Relaxed point defects in GeSi4 (P41212)

Each is one defect in a periodic cell, named by the atoms that it adds and removes. Nearby atoms may have rearranged, and its site needn't be the most stable one. Unless it was free, the lattice is the bulk crystal's, which may come from another functional.

One interstitial Ge atom (Ge13Si48, charge +4), loosely relaxed in r2SCAN+rVV10:
61
Lattice="0 -8.9118 -5.2734 -8.9118 0 -5.2734 8.9118 8.9118 -5.2734" pbc="T T T"
Si -0.248 1.201 -13.557
Ge -2.613 -2.678 -13.191
Si 1.361 -0.273 -12.737
Si -0.547 -3.278 -12.101
Ge -1.827 1.767 -11.839
Si 3.232 0.547 -11.622
Si -4.187 -3.157 -11.432
Si 0.216 -1.384 -10.982
Si 0.232 7.509 -10.918
Si -1.219 3.816 -10.793
Ge -6.219 -6.383 -10.504
Ge 2.647 2.6 -10.532
Si 3.911 -1.263 -10.321
Si -4.985 -1.242 -10.33
Si 7.58 0.146 -10.106
Si -1.293 0.178 -10.113
Si -3.111 -4.295 -9.665
Si 0.593 3.194 -9.469
Ge 1.858 -1.805 -9.237
Ge 1.845 7.043 -9.203
Si -3.182 -0.584 -9.012
Si 5.699 -0.624 -8.98
Si -4.62 -5.835 -8.784
Si 4.266 3.084 -8.811
Si 1.256 -3.891 -8.259
Si -0.193 1.306 -8.346
Si 1.259 4.986 -8.147
Si -7.676 -3.954 -8.033
Ge -2.73 -2.659 -7.929
Ge 6.259 6.245 -7.897
Si -3.861 -7.722 -7.658
Si -3.84 1.224 -7.653
Si 5.052 1.201 -7.68
Si 1.352 -0.228 -7.497
Si -5.728 -4.725 -7.02
Si 3.223 -4.727 -7.038
Si 3.157 4.214 -7.038
Si -0.616 -3.254 -6.91
Si 8.3 5.672 -6.808
Ge -1.79 -7.176 -6.584
Ge -1.766 1.761 -6.579
Si -5.635 0.48 -6.381
Si 3.24 0.547 -6.373
Si 4.674 5.749 -6.171
Si -4.224 -3.183 -6.134
Si 0.199 -1.317 -5.753
Si -1.236 -5.098 -5.513
Ge 1.428 -3.814 -5.482
Si -1.211 3.843 -5.491
Ge 2.66 2.633 -5.309
Si -5.016 -1.299 -5.006
Si -1.361 0.169 -4.829
Si -3.1 -4.276 -4.366
Si 5.814 4.661 -4.407
Si 0.612 3.129 -4.192
Si 0.563 -5.817 -4.119
Ge 1.858 -1.753 -3.935
Si -3.216 -0.622 -3.697
Si 4.315 3.052 -3.615
Si -0.211 1.266 -3.079
Si 1.294 -0.219 -2.098

One interstitial Ge atom (Ge13Si48, charge -2), loosely relaxed in r2SCAN+rVV10:
61
Lattice="0 -8.9118 -5.2734 -8.9118 0 -5.2734 8.9118 8.9118 -5.2734" pbc="T T T"
Si -0.286 1.388 -13.521
Ge -2.553 -2.593 -13.223
Si 1.333 -0.131 -12.794
Si -0.515 -3.191 -12.11
Ge -1.876 1.82 -11.776
Si 3.256 0.595 -11.678
Si -4.162 -3.086 -11.509
Si 0.197 -1.259 -11.018
Si 0.238 7.668 -10.954
Si -1.19 3.909 -10.793
Ge -6.394 -4.77 -10.452
Ge 2.677 2.631 -10.542
Si -5.013 -1.231 -10.315
Si 3.901 -1.206 -10.339
Si -1.366 0.22 -10.073
Si 7.617 0.281 -10.07
Si -3.109 -4.263 -9.722
Ge -6.498 -7.376 -9.616
Si 0.612 3.227 -9.465
Ge 1.799 -1.745 -9.311
Ge 1.844 7.148 -9.236
Si 5.726 -0.543 -9.008
Si -4.751 -5.752 -8.851
Si -3.224 -0.603 -8.931
Si 4.272 3.119 -8.799
Si 1.296 -3.816 -8.251
Si -0.199 1.343 -8.341
Si 1.293 5.06 -8.169
Si -7.664 -3.812 -8.096
Ge -2.605 -2.71 -7.943
Ge 6.3 6.285 -7.927
Si -3.83 -7.626 -7.717
Si 5.029 1.235 -7.661
Si -3.846 1.261 -7.656
Si 1.342 -0.218 -7.502
Si 3.29 -4.554 -7.335
Si -5.771 -4.69 -7.01
Si 3.174 4.256 -7.046
Si -0.498 -3.238 -6.852
Si 8.359 5.757 -6.778
Ge -1.77 -7.1 -6.593
Ge -1.774 1.835 -6.592
Si -5.66 0.589 -6.37
Si 3.218 0.562 -6.373
Si -4.19 -3.189 -6.169
Si 4.707 5.797 -6.174
Si 0.245 -1.325 -5.727
Si -1.212 -5.027 -5.529
Si -1.195 3.907 -5.525
Ge 2.682 2.638 -5.327
Si -4.979 -1.273 -5.11
Si -1.297 0.227 -4.854
Si -3.088 -4.259 -4.374
Si 5.86 4.712 -4.41
Si 0.625 3.234 -4.224
Si 0.503 -5.638 -4.102
Ge 1.817 -1.769 -3.966
Si -3.199 -0.558 -3.744
Si 4.373 3.075 -3.673
Si -0.183 1.366 -3.082
Si 1.355 -0.168 -2.214

One interstitial Ge atom (Ge13Si48, charge +3, atomic moments summing to 0.5 μB), relaxed in r2SCAN+rVV10:
61
Lattice="0 -8.9118 -5.2734 -8.9118 0 -5.2734 8.9118 8.9118 -5.2734" pbc="T T T"
Si -0.238 1.226 -13.56
Ge -2.617 -2.674 -13.192
Si 1.358 -0.27 -12.738
Si -0.554 -3.274 -12.108
Ge -1.821 1.772 -11.833
Si 3.231 0.546 -11.621
Si -4.203 -3.171 -11.443
Si 0.222 -1.385 -10.985
Si 0.221 7.53 -10.922
Si -1.215 3.824 -10.776
Ge -6.217 -6.369 -10.512
Ge 2.657 2.601 -10.533
Si -5 -1.26 -10.325
Si 3.91 -1.266 -10.321
Si -1.296 0.17 -10.117
Si 7.579 0.165 -10.1
Si -3.11 -4.303 -9.674
Si 0.601 3.182 -9.461
Ge 1.85 -1.823 -9.248
Ge 1.835 7.049 -9.209
Si -3.183 -0.61 -9.014
Si 5.699 -0.617 -8.98
Si -4.632 -5.824 -8.781
Si 4.269 3.085 -8.801
Si 1.264 -3.915 -8.263
Si -0.193 1.291 -8.344
Si 1.259 4.986 -8.147
Si -7.668 -3.918 -8.031
Ge -2.712 -2.677 -7.932
Ge 6.263 6.244 -7.891
Si -3.867 -7.716 -7.66
Si -3.844 1.195 -7.676
Si 5.052 1.199 -7.671
Si 1.353 -0.25 -7.498
Si 3.23 -4.755 -7.085
Si -5.734 -4.72 -7.006
Si 3.154 4.207 -7.031
Si -0.601 -3.266 -6.908
Si 8.304 5.672 -6.793
Ge -1.8 -7.157 -6.579
Ge -1.782 1.753 -6.59
Si -5.641 0.496 -6.376
Si 3.233 0.534 -6.373
Si 4.677 5.74 -6.16
Si -4.22 -3.18 -6.133
Si 0.207 -1.328 -5.737
Si -1.232 -5.089 -5.504
Ge 1.49 -3.777 -5.489
Si -1.221 3.831 -5.52
Ge 2.654 2.606 -5.311
Si -5.02 -1.293 -5.013
Si -1.357 0.172 -4.827
Si -3.098 -4.273 -4.361
Si 5.814 4.649 -4.397
Si 0.595 3.134 -4.216
Si 0.573 -5.784 -4.118
Ge 1.851 -1.736 -3.882
Si -3.218 -0.621 -3.697
Si 4.313 3.036 -3.622
Si -0.222 1.288 -3.069
Si 1.29 -0.194 -2.1

One interstitial Ge atom (Ge13Si48, charge +1, atomic moments summing to 0.4 μB), relaxed in r2SCAN+rVV10:
61
Lattice="0 -8.9118 -5.2734 -8.9118 0 -5.2734 8.9118 8.9118 -5.2734" pbc="T T T"
Si -0.232 1.276 -13.581
Ge -2.629 -2.646 -13.199
Si 1.327 -0.245 -12.751
Si -0.57 -3.241 -12.12
Ge -1.823 1.799 -11.852
Si 3.204 0.567 -11.632
Si -4.231 -3.146 -11.459
Si 0.216 -1.358 -10.991
Si 0.19 7.581 -10.936
Si -1.229 3.862 -10.787
Ge 2.64 2.636 -10.556
Ge -6.238 -6.307 -10.533
Si -5.012 -1.229 -10.325
Si 3.882 -1.246 -10.324
Si -1.31 0.197 -10.128
Si 7.559 0.208 -10.101
Si -3.122 -4.262 -9.681
Si 0.585 3.208 -9.469
Ge 1.818 -1.824 -9.253
Ge 1.811 7.084 -9.229
Si -3.19 -0.592 -9.019
Si 5.685 -0.589 -8.993
Si -4.658 -5.785 -8.796
Si 4.237 3.117 -8.805
Si -0.206 1.313 -8.353
Si 1.255 -3.915 -8.237
Si 1.246 5.018 -8.156
Si -7.693 -3.871 -8.069
Ge -2.67 -2.648 -7.941
Ge 6.245 6.264 -7.907
Si -3.903 -7.692 -7.678
Si -3.861 1.202 -7.701
Si 5.038 1.23 -7.685
Si 1.337 -0.238 -7.502
Si 3.235 -4.736 -7.132
Si -5.762 -4.677 -7.02
Si 3.133 4.224 -7.032
Si -0.591 -3.27 -6.864
Si 8.298 5.706 -6.804
Ge -1.856 -7.122 -6.578
Ge -1.806 1.784 -6.603
Si -5.667 0.558 -6.372
Si 3.221 0.554 -6.389
Si -4.232 -3.141 -6.164
Si 4.662 5.761 -6.162
Si 0.208 -1.307 -5.721
Si -1.269 -5.068 -5.501
Ge 1.601 -3.657 -5.476
Si -1.242 3.857 -5.54
Ge 2.632 2.609 -5.317
Si -5.043 -1.259 -5.045
Si -1.361 0.205 -4.829
Si -3.139 -4.247 -4.379
Si 5.801 4.664 -4.399
Si 0.551 -5.718 -4.155
Si 0.567 3.174 -4.231
Ge 1.848 -1.661 -3.845
Si -3.241 -0.595 -3.716
Si 4.298 3.047 -3.633
Si -0.258 1.345 -3.053
Si 1.272 -0.135 -2.102

One interstitial Ge atom (Ge13Si48, charge -1, atomic moments summing to 0.4 μB), loosely relaxed in r2SCAN+rVV10:
61
Lattice="0 -8.9118 -5.2734 -8.9118 0 -5.2734 8.9118 8.9118 -5.2734" pbc="T T T"
Si -0.286 1.365 -13.537
Ge -2.558 -2.595 -13.225
Si 1.34 -0.143 -12.786
Si -0.52 -3.192 -12.114
Ge -1.868 1.828 -11.795
Si 3.244 0.594 -11.653
Si -4.176 -3.077 -11.513
Si 0.199 -1.267 -11.018
Si 0.244 7.653 -10.964
Si -1.196 3.91 -10.793
Ge 2.665 2.641 -10.538
Ge -6.342 -4.82 -10.427
Si -5.019 -1.226 -10.314
Si 3.894 -1.215 -10.33
Si -1.358 0.222 -10.088
Si 7.609 0.266 -10.092
Si -3.112 -4.252 -9.724
Ge -6.432 -7.37 -9.613
Si 0.603 3.23 -9.463
Ge 1.793 -1.746 -9.303
Ge 1.855 7.146 -9.241
Si 5.721 -0.549 -9.013
Si -3.223 -0.588 -8.949
Si -4.695 -5.753 -8.798
Si 4.274 3.125 -8.805
Si 1.277 -3.814 -8.253
Si -0.203 1.343 -8.346
Si 1.285 5.062 -8.172
Si -7.66 -3.819 -8.098
Ge -2.615 -2.686 -7.939
Ge 6.301 6.289 -7.924
Si -3.834 -7.65 -7.684
Si 5.031 1.236 -7.669
Si -3.847 1.27 -7.668
Si 1.335 -0.213 -7.501
Si 3.273 -4.545 -7.332
Si 3.171 4.264 -7.053
Si -5.769 -4.677 -6.995
Si -0.514 -3.228 -6.856
Si 8.358 5.751 -6.785
Ge -1.765 -7.091 -6.594
Ge -1.781 1.83 -6.596
Si -5.652 0.583 -6.38
Si 3.216 0.568 -6.375
Si -4.182 -3.185 -6.164
Si 4.703 5.8 -6.177
Si 0.236 -1.325 -5.724
Si -1.202 -5.025 -5.527
Si -1.203 3.898 -5.537
Ge 2.668 2.651 -5.336
Si -4.975 -1.271 -5.108
Si -1.3 0.229 -4.852
Si -3.078 -4.259 -4.376
Si 5.849 4.713 -4.413
Si 0.615 3.241 -4.228
Si 0.515 -5.653 -4.095
Ge 1.815 -1.775 -3.956
Si -3.197 -0.561 -3.742
Si 4.352 3.088 -3.672
Si -0.183 1.368 -3.083
Si 1.354 -0.166 -2.212

One interstitial Si atom (Ge12Si49, charge +4), relaxed in r2SCAN+rVV10:
61
Lattice="0 -8.9118 -5.2734 -8.9118 0 -5.2734 8.9118 8.9118 -5.2734" pbc="T T T"
Si -0.232 1.368 -13.578
Ge -2.665 -2.656 -13.185
Si 1.288 -0.245 -12.772
Si -0.609 -3.217 -12.105
Ge -1.853 1.8 -11.856
Si 5.614 -0.614 -11.628
Si 3.155 0.606 -11.623
Si -4.288 -3.09 -11.442
Si 0.148 -1.31 -10.996
Si 0.219 7.566 -11
Si -1.276 3.868 -10.782
Ge -6.31 -6.23 -10.588
Ge 2.609 2.692 -10.532
Si -5.068 -1.205 -10.321
Si 3.739 -1.237 -10.209
Si 7.561 0.191 -10.181
Si -1.383 0.22 -10.113
Si -3.138 -4.186 -9.676
Si 0.527 3.207 -9.445
Ge 1.628 -1.811 -9.177
Ge 1.764 7.084 -9.234
Si -3.264 -0.56 -8.998
Si 5.633 -0.566 -8.916
Si -4.756 -5.664 -8.841
Si 4.193 3.184 -8.778
Si -0.274 1.332 -8.334
Si -7.695 -3.86 -8.177
Si 1.179 5.038 -8.165
Si 1.192 -3.901 -8.128
Ge -2.677 -2.601 -7.915
Ge 6.299 6.255 -7.893
Si -3.919 -7.575 -7.718
Si -3.914 1.25 -7.686
Si 4.991 1.306 -7.67
Si 1.271 -0.174 -7.447
Si -5.821 -4.637 -6.998
Si 3.112 -4.634 -7.041
Si 3.052 4.278 -7.024
Si -0.612 -3.182 -6.836
Si 8.357 5.657 -6.805
Ge -1.797 -7.01 -6.625
Ge -1.876 1.836 -6.6
Si -5.713 0.603 -6.362
Si 3.18 0.602 -6.365
Si -4.276 -3.084 -6.191
Si 4.624 5.766 -6.115
Si 0.185 -1.314 -5.689
Si -1.253 -4.956 -5.467
Si -1.286 3.882 -5.516
Ge 2.613 2.675 -5.28
Si -5.114 -1.222 -5.034
Si -1.343 0.247 -4.852
Si -3.216 -4.223 -4.436
Si 5.766 4.663 -4.366
Si 0.552 -5.698 -4.207
Si 0.539 3.246 -4.212
Ge 1.786 -1.794 -3.966
Si -3.254 -0.532 -3.787
Si 4.198 3.143 -3.528
Si -0.207 1.351 -3.084
Si 1.31 -0.203 -2.207

One interstitial Si atom (Ge12Si49, charge -2), loosely relaxed in r2SCAN+rVV10:
61
Lattice="0 -8.9118 -5.2734 -8.9118 0 -5.2734 8.9118 8.9118 -5.2734" pbc="T T T"
Si -0.262 1.409 -13.551
Ge -2.571 -2.595 -13.214
Si 1.319 -0.14 -12.787
Si -0.523 -3.189 -12.114
Ge -1.859 1.827 -11.792
Si 3.246 0.596 -11.683
Si -4.178 -3.085 -11.488
Si 0.194 -1.265 -11.009
Si 0.24 7.668 -10.957
Si -1.199 3.913 -10.791
Ge 2.675 2.638 -10.546
Si -6.339 -4.906 -10.408
Si -5.01 -1.22 -10.312
Si 3.904 -1.199 -10.341
Si -1.363 0.231 -10.08
Si 7.621 0.284 -10.075
Si -3.097 -4.244 -9.71
Ge -6.507 -7.434 -9.623
Si 0.608 3.232 -9.467
Ge 1.807 -1.749 -9.306
Ge 1.84 7.148 -9.235
Si 5.728 -0.541 -9.006
Si -4.744 -5.732 -8.859
Si -3.221 -0.584 -8.936
Si 4.273 3.122 -8.801
Si -0.198 1.348 -8.344
Si 1.286 -3.816 -8.24
Si 1.289 5.06 -8.168
Si -7.653 -3.807 -8.123
Ge -2.608 -2.687 -7.936
Ge 6.307 6.288 -7.924
Si -3.852 -7.626 -7.739
Si 5.034 1.241 -7.661
Si -3.847 1.271 -7.654
Si 1.345 -0.213 -7.504
Si 3.244 -4.57 -7.255
Si -5.774 -4.686 -7.014
Si 3.173 4.26 -7.044
Si -0.512 -3.228 -6.858
Si 8.37 5.753 -6.783
Ge -1.781 -7.102 -6.602
Ge -1.772 1.836 -6.589
Si -5.653 0.564 -6.38
Si 3.221 0.571 -6.373
Si -4.187 -3.197 -6.166
Si 4.707 5.802 -6.175
Si 0.246 -1.322 -5.733
Si -1.211 -5.028 -5.543
Si -1.196 3.91 -5.526
Ge 2.684 2.647 -5.32
Si -4.977 -1.286 -5.109
Si -1.292 0.228 -4.853
Si -3.077 -4.262 -4.371
Si 5.846 4.714 -4.404
Si 0.622 3.239 -4.224
Si 0.539 -5.62 -4.146
Ge 1.821 -1.766 -3.979
Si -3.198 -0.561 -3.753
Si 4.347 3.098 -3.637
Si -0.181 1.367 -3.082
Si 1.354 -0.176 -2.221

One interstitial Si atom (Ge12Si49, charge +1, atomic moments summing to 0.4 μB), loosely relaxed in r2SCAN+rVV10:
61
Lattice="0 -8.9118 -5.2734 -8.9118 0 -5.2734 8.9118 8.9118 -5.2734" pbc="T T T"
Si -0.204 1.303 -13.613
Ge -2.642 -2.671 -13.197
Si 1.337 -0.23 -12.736
Si -0.574 -3.301 -12.15
Ge -1.799 1.765 -11.869
Si 3.296 0.558 -11.658
Si -4.231 -3.156 -11.451
Si 0.205 -1.404 -11.002
Si 0.234 7.553 -10.971
Si -1.257 3.842 -10.809
Ge -6.26 -6.288 -10.552
Ge 2.84 2.773 -10.569
Si -5.046 -1.267 -10.333
Si 3.894 -1.271 -10.312
Si -1.333 0.178 -10.121
Si 7.6 0.185 -10.122
Si 1.323 0.818 -10.097
Si -3.113 -4.24 -9.669
Si 0.571 3.198 -9.505
Ge 1.822 -1.882 -9.236
Ge 1.843 7.078 -9.237
Si -3.236 -0.614 -8.994
Si 5.715 -0.605 -9.003
Si -4.652 -5.785 -8.823
Si 4.343 3.133 -8.747
Si -0.318 1.343 -8.284
Si -7.688 -3.884 -8.168
Si 1.286 5.005 -8.162
Si 1.243 -3.941 -8.137
Ge -2.625 -2.657 -7.915
Ge 6.286 6.272 -7.896
Si -3.821 -7.652 -7.7
Si -3.895 1.203 -7.685
Si 5.047 1.189 -7.671
Si 1.307 -0.225 -7.523
Si -5.749 -4.595 -7.094
Si 3.148 -4.704 -7.029
Si 3.156 4.212 -7.013
Si -0.561 -3.242 -6.833
Si 8.347 5.671 -6.82
Ge -1.776 -7.114 -6.58
Ge -1.888 1.793 -6.506
Si 3.207 0.548 -6.385
Si -5.699 0.555 -6.357
Si -4.203 -3.127 -6.157
Si 4.689 5.752 -6.167
Si 0.201 -1.344 -5.71
Si -1.212 -5.051 -5.504
Si -1.23 3.856 -5.499
Ge 2.648 2.612 -5.288
Si -5.016 -1.243 -5.039
Si -1.331 0.18 -4.821
Si -3.078 -4.236 -4.378
Si 5.784 4.638 -4.388
Si 0.598 -5.719 -4.185
Si 0.589 3.177 -4.199
Ge 1.802 -1.827 -3.976
Si -3.218 -0.589 -3.703
Si 4.244 3.095 -3.537
Si -0.198 1.298 -3.066
Si 1.334 -0.248 -2.205

One interstitial Si atom (Ge12Si49, charge -1, atomic moments summing to 0.4 μB), loosely relaxed in r2SCAN+rVV10:
61
Lattice="0 -8.9118 -5.2734 -8.9118 0 -5.2734 8.9118 8.9118 -5.2734" pbc="T T T"
Si -0.261 1.377 -13.569
Ge -2.578 -2.595 -13.217
Si 1.329 -0.154 -12.781
Si -0.529 -3.19 -12.119
Ge -1.849 1.837 -11.816
Si 3.237 0.596 -11.661
Si -4.187 -3.077 -11.493
Si 0.196 -1.274 -11.009
Si 0.243 7.652 -10.968
Si -1.204 3.914 -10.791
Ge 2.662 2.644 -10.54
Si -6.303 -4.965 -10.384
Si -5.019 -1.217 -10.311
Si 3.897 -1.208 -10.335
Si -1.354 0.232 -10.098
Si 7.608 0.268 -10.103
Si -3.096 -4.23 -9.714
Ge -6.428 -7.43 -9.612
Si 0.6 3.234 -9.465
Ge 1.802 -1.751 -9.298
Ge 1.851 7.142 -9.242
Si -3.222 -0.568 -8.956
Si 5.721 -0.546 -9.013
Si -4.694 -5.717 -8.809
Si 4.273 3.128 -8.806
Si -0.202 1.347 -8.349
Si 1.273 -3.816 -8.236
Si 1.281 5.062 -8.171
Si -7.648 -3.818 -8.123
Ge -2.616 -2.661 -7.934
Ge 6.307 6.292 -7.922
Si -3.858 -7.642 -7.714
Si 5.036 1.241 -7.669
Si -3.849 1.28 -7.667
Si 1.34 -0.207 -7.502
Si 3.232 -4.563 -7.243
Si -5.772 -4.672 -6.994
Si 3.169 4.267 -7.05
Si -0.525 -3.216 -6.86
Si 8.368 5.746 -6.792
Ge -1.779 -7.09 -6.608
Ge -1.78 1.833 -6.595
Si -5.645 0.555 -6.391
Si 3.22 0.577 -6.372
Si -4.177 -3.193 -6.164
Si 4.703 5.804 -6.179
Si 0.239 -1.32 -5.728
Si -1.202 -5.023 -5.541
Si -1.201 3.902 -5.537
Ge 2.671 2.659 -5.324
Si -4.973 -1.286 -5.108
Si -1.297 0.231 -4.854
Si -3.07 -4.261 -4.372
Si 5.835 4.715 -4.407
Si 0.613 3.245 -4.225
Si 0.548 -5.636 -4.137
Ge 1.818 -1.773 -3.965
Si -3.196 -0.563 -3.75
Si 4.324 3.113 -3.633
Si -0.183 1.368 -3.083
Si 1.352 -0.173 -2.217

One interstitial Ge atom (Ge25Si96, charge +2), relaxed in r2SCAN+rVV10:
121
Lattice="-8.9118 8.9118 -5.2734 8.9118 8.9118 -5.2734 0 -8.9118 -10.5468" pbc="T T T"
Ge 1.812 7.096 -19.784
Si -0.23 10.193 -18.854
Si 1.236 5.035 -18.696
Ge -2.637 6.268 -18.478
Si 1.35 8.681 -18.028
Si 3.125 4.242 -17.576
Si -0.582 5.689 -17.378
Si -4.239 5.783 -16.724
Si 0.211 7.577 -16.256
Si -1.231 3.868 -16.066
Ge -6.231 2.582 -15.822
Ge 2.649 2.65 -15.826
Si 3.861 7.679 -15.583
Si -1.324 0.208 -15.397
Si 7.586 0.207 -15.394
Si -1.323 9.122 -15.396
Si -3.118 4.665 -14.944
Si 5.789 4.681 -14.928
Si 0.587 3.218 -14.741
Si 0.585 12.129 -14.735
Ge 1.83 -1.786 -14.53
Ge 1.801 7.104 -14.502
Si -3.229 -0.555 -14.295
Si 5.694 -0.575 -14.271
Si -3.203 8.325 -14.268
Si -4.655 3.133 -14.071
Si 4.248 3.124 -14.079
Si -0.205 1.325 -13.623
Si -0.207 10.24 -13.616
Si 1.234 5.035 -13.426
Ge -2.718 -2.629 -13.214
Ge -2.642 6.257 -13.192
Si 5.04 1.238 -12.953
Si -3.874 1.236 -12.948
Si 1.35 -0.209 -12.77
Si 1.331 8.7 -12.755
Si 3.215 -4.741 -12.412
Si -5.766 4.242 -12.287
Si 3.121 4.246 -12.306
Si -0.607 -3.215 -12.177
Si -0.581 5.687 -12.109
Si -0.582 14.606 -12.113
Ge -1.801 1.807 -11.879
Ge 7.09 1.814 -11.852
Ge -1.806 10.717 -11.874
Si -5.689 0.584 -11.632
Si 3.218 0.595 -11.63
Si 3.214 9.495 -11.63
Si -4.259 -3.122 -11.427
Si -4.231 5.79 -11.435
Si 4.654 5.784 -11.431
Si 0.186 -1.279 -10.993
Si 0.209 7.576 -10.986
Si 0.213 16.487 -10.98
Si -1.242 -5.039 -10.788
Ge 1.563 -3.673 -10.753
Si -1.235 3.872 -10.794
Si 7.671 3.871 -10.765
Si -1.216 12.783 -10.801
Ge 2.653 11.561 -10.55
Ge -6.267 2.643 -10.547
Ge 2.646 2.658 -10.549
Si 3.885 -1.217 -10.313
Si -5.038 7.669 -10.311
Si 3.864 7.677 -10.317
Si -1.367 0.236 -10.091
Si -1.328 9.12 -10.13
Si -3.117 4.656 -9.663
Si 5.782 4.668 -9.659
Si -3.096 13.585 -9.686
Si 0.582 3.235 -9.474
Si 0.591 12.131 -9.472
Si 0.572 -5.716 -9.414
Ge -7.099 7.093 -9.23
Ge 1.805 7.107 -9.236
Ge 1.819 -1.651 -9.105
Si -3.244 -0.581 -8.985
Si -3.203 8.304 -9.008
Si 5.673 8.325 -8.988
Si -4.585 11.97 -8.895
Si -4.668 3.127 -8.806
Si 4.246 3.123 -8.807
Si 4.248 12.033 -8.802
Si -0.207 10.242 -8.356
Si -0.239 1.376 -8.332
Si 1.238 5.046 -8.156
Si -7.674 5.034 -8.144
Si 1.218 -3.842 -8.032
Ge -2.671 -2.638 -7.907
Ge -2.638 6.248 -7.918
Ge 6.267 6.263 -7.917
Si -3.89 1.241 -7.675
Si 5.044 1.237 -7.692
Si -3.839 10.119 -7.689
Si 5.038 10.15 -7.675
Si -7.592 8.686 -7.492
Si 1.334 8.705 -7.492
Si 1.281 -0.106 -7.367
Si -5.787 4.241 -7.028
Si 3.126 4.254 -7.041
Si -0.639 -3.19 -6.786
Si -0.576 5.689 -6.837
Ge -1.841 1.816 -6.583
Ge -1.79 10.714 -6.6
Si 3.249 0.581 -6.351
Si -5.678 9.446 -6.414
Si 3.217 9.502 -6.365
Si -4.239 5.774 -6.176
Si 4.67 5.786 -6.173
Si 0.18 -1.32 -5.659
Si 0.21 7.582 -5.72
Si -1.233 3.877 -5.518
Ge 2.663 2.647 -5.302
Si -5.039 7.656 -5.052
Si 3.893 7.686 -5.062
Si -1.366 0.224 -4.831
Si -3.121 4.652 -4.396
Si 0.585 3.171 -4.231
Si -0.213 1.321 -3.066
Si 1.261 5.019 -2.984
Ge -1.802 1.8 -1.321

One interstitial Si atom (Ge24Si97, charge +3, atomic moments summing to 0.5 μB), relaxed in r2SCAN+rVV10:
121
Lattice="-8.9118 8.9118 -5.2734 8.9118 8.9118 -5.2734 0 -8.9118 -10.5468" pbc="T T T"
Ge 1.786 7.086 -19.79
Si -0.202 10.245 -18.882
Si 1.216 5.036 -18.703
Ge -2.655 6.264 -18.463
Si 1.333 8.677 -18.044
Si 3.093 4.238 -17.589
Si -0.597 5.687 -17.385
Si -4.245 5.793 -16.709
Si 0.188 7.584 -16.271
Si -1.232 3.867 -16.059
Ge -6.285 2.648 -15.845
Ge 2.659 2.655 -15.817
Si 3.816 7.659 -15.49
Si -1.299 0.213 -15.399
Si 7.585 0.207 -15.381
Si -1.333 9.133 -15.388
Si -3.099 4.687 -14.937
Si 5.814 4.656 -14.91
Si 0.587 3.219 -14.747
Si 0.58 12.13 -14.733
Ge 1.825 -1.807 -14.5
Ge 1.692 7.086 -14.46
Si -3.228 -0.59 -14.353
Si 5.696 -0.581 -14.267
Si -3.215 8.333 -14.268
Si 4.252 3.125 -14.066
Si -4.705 3.198 -14.113
Si -0.179 1.317 -13.626
Si -0.216 10.251 -13.611
Si 1.259 -3.878 -13.433
Si 1.229 4.999 -13.389
Ge -2.596 -2.726 -13.222
Ge -2.643 6.273 -13.18
Si 5.052 1.236 -12.951
Si -3.878 1.285 -12.999
Si 1.355 -0.215 -12.747
Si 1.32 8.726 -12.729
Si 3.138 -4.665 -12.301
Si 3.136 4.244 -12.29
Si -5.785 4.256 -12.282
Si -0.537 -3.248 -12.083
Si -0.584 5.708 -12.096
Si -0.588 14.599 -12.102
Ge 7.11 1.81 -11.866
Ge -1.762 1.869 -11.892
Ge -1.813 10.72 -11.864
Si -3.164 -0.67 -11.641
Si -5.707 0.589 -11.616
Si 3.237 0.588 -11.626
Si 3.22 9.493 -11.617
Si -4.251 -3.165 -11.404
Si -4.238 5.795 -11.434
Si 4.661 5.79 -11.421
Si 0.246 -1.348 -10.975
Si 0.208 7.591 -10.96
Si 0.2 16.493 -10.989
Si -1.233 -5.057 -10.782
Si 7.677 3.869 -10.782
Si -1.238 12.783 -10.784
Si -1.225 3.919 -10.731
Ge 2.667 2.649 -10.542
Ge -6.247 2.67 -10.527
Ge 2.638 11.564 -10.546
Si 3.881 -1.232 -10.31
Si -5.041 7.678 -10.314
Si 3.878 7.68 -10.303
Si -1.292 0.211 -10.109
Si -1.338 9.13 -10.117
Si 5.797 4.667 -9.653
Si -3.121 13.577 -9.662
Si -3.13 4.687 -9.649
Si 0.587 -5.692 -9.457
Si 0.605 3.22 -9.462
Si 0.573 12.123 -9.464
Ge 1.827 -1.809 -9.211
Ge -7.095 7.106 -9.225
Ge 1.813 7.108 -9.224
Si -3.223 8.339 -9.002
Si 5.693 8.324 -8.983
Si -3.213 -0.578 -8.897
Si 4.255 3.129 -8.792
Si -4.661 3.151 -8.786
Si -4.66 12.038 -8.803
Si 4.238 12.02 -8.791
Si -0.178 1.364 -8.286
Si -0.212 10.236 -8.339
Si -7.683 5.044 -8.152
Si 1.239 -3.877 -8.143
Si 1.245 5.05 -8.136
Ge -2.621 -2.676 -7.889
Ge -2.638 6.286 -7.913
Ge 6.265 6.26 -7.905
Si 5.042 1.236 -7.677
Si -3.875 10.149 -7.679
Si 5.049 10.142 -7.667
Si -3.88 1.281 -7.647
Si 1.34 -0.221 -7.463
Si -7.581 8.698 -7.48
Si 1.337 8.707 -7.477
Si 3.13 4.246 -7.02
Si -5.809 4.251 -7.021
Si -0.558 -3.223 -6.807
Si -0.584 5.696 -6.833
Ge -1.805 1.799 -6.564
Ge -1.814 10.723 -6.601
Si 3.229 0.588 -6.354
Si -5.691 9.499 -6.365
Si 3.227 9.498 -6.356
Si -4.255 5.794 -6.194
Si 4.666 5.79 -6.16
Si 0.214 -1.329 -5.691
Si 0.231 7.569 -5.702
Si -1.209 3.88 -5.51
Ge 2.657 2.649 -5.275
Si -5.083 7.658 -5.06
Si 3.882 7.682 -5.04
Si -1.331 0.197 -4.826
Si -3.159 4.614 -4.461
Si 0.596 3.212 -4.188
Si -0.205 1.331 -3.063
Ge -1.802 1.796 -1.315
